Relaxed structures: CaSnO3/KTaO3 on PrScO3(001)

Each layer is strained to the substrate's lattice, and an alloy is one ordered cell. In a superlattice, the layers' middles were held while the interfaces relaxed.

A superlattice of the two layers (Ca11K13O72Sn11Ta13), relaxed in r2SCAN:
120
Lattice="5.708 0 0 0 5.708 0 0 0 47.2708" pbc="T T T"
Sn 0.003 5.691 -0.003
O 4.129 1.358 0.319
O 4.377 4.137 0.332
Ca 5.676 2.616 1.913
Ca 2.867 5.475 1.913
O 0.52 0.193 1.966
O 2.376 3.001 1.951
O 3.986 1.138 3.491
O 4.573 3.991 3.487
Sn 5.689 -0.001 3.908
Sn 2.87 2.852 3.914
O 1.15 1.693 4.3
O 1.707 4.546 4.286
Ca 2.786 0.27 5.842
Ca 0.067 3.124 5.845
O 3.456 2.622 5.854
O 5.109 5.474 5.851
O 1.155 1.69 7.382
O 1.699 4.544 7.382
Sn 0 0 7.796
Sn 2.854 2.854 7.796
O 4.009 1.164 8.211
O 4.553 4.018 8.211
O 0.595 0.226 9.745
Ca 5.646 2.581 9.745
O 2.259 3.08 9.745
Ca 2.916 5.435 9.745
O 4.009 1.164 11.28
O 4.553 4.018 11.28
Sn 0 0 11.694
Sn 2.854 2.854 11.694
O 1.155 1.69 12.109
O 1.699 4.544 12.109
Ca 2.792 0.273 13.643
O 3.449 2.628 13.643
Ca 0.062 3.127 13.643
O 5.113 5.482 13.643
O 1.155 1.686 15.152
O 1.693 4.546 15.181
Sn 5.699 0.013 15.589
Sn 2.849 2.851 15.586
O 3.992 1.157 15.999
O 4.542 4.029 16.036
O 0.57 0.246 17.531
O 2.262 3.056 17.521
Ca 2.893 5.43 17.54
Ca 5.629 2.623 17.604
O 4.008 1.208 19.091
O 4.465 4.057 19.204
Sn 5.695 0.021 19.476
Sn 2.774 2.826 19.486
O 1.041 1.75 19.847
O 1.53 4.432 19.785
Ca 5.685 3.162 21.371
K 2.838 0.097 21.468
O 3.223 2.823 21.51
O 5.464 5.575 21.535
O 1.39 1.441 23.317
O 1.406 4.214 23.292
Ta 5.688 0.126 23.439
Ta 2.88 2.961 23.43
O 4.295 1.422 23.542
O 4.281 4.262 23.551
K 2.851 0.053 25.437
O 2.795 2.832 25.42
K 0.013 2.912 25.441
O 0.081 5.678 25.424
Ta 0.01 0.101 27.407
O 1.424 1.41 27.427
O 4.297 1.408 27.381
Ta 2.854 2.955 27.405
O 1.442 4.264 27.428
O 4.275 4.263 27.385
K 2.859 0.025 29.399
O 2.868 2.84 29.388
K 0 2.879 29.399
O 5.701 5.695 29.388
Ta 0 0 31.374
O 1.427 1.427 31.374
O 4.281 1.427 31.375
Ta 2.854 2.854 31.374
O 1.427 4.281 31.374
O 4.281 4.281 31.375
O 0 0 33.361
K 2.854 0 33.361
K 0 2.854 33.361
O 2.854 2.854 33.361
Ta 0 0 35.348
O 1.427 1.427 35.349
O 4.281 1.427 35.348
Ta 2.854 2.854 35.348
O 1.427 4.281 35.349
O 4.281 4.281 35.348
O 0 0 37.336
K 2.854 0 37.336
K 0 2.854 37.336
O 2.854 2.854 37.336
Ta 0.091 0.012 39.328
O 1.405 1.426 39.314
O 4.26 1.439 39.326
Ta 2.941 2.866 39.318
O 1.408 4.291 39.313
O 4.257 4.278 39.326
K 2.875 0.037 41.301
K 0.028 2.891 41.301
O 2.819 2.852 41.303
O 0.01 5.706 41.305
O 4.286 1.432 43.243
O 4.27 4.275 43.241
Ta 5.701 0.111 43.305
O 1.421 1.424 43.324
Ta 2.866 2.961 43.276
O 1.441 4.272 43.324
K 2.851 0.059 45.245
K 5.699 2.919 45.248
O 5.581 5.702 45.242
O 2.982 2.853 45.289
O 1.319 1.613 47.147
O 1.618 4.417 47.154
Ta 2.789 2.847 47.25
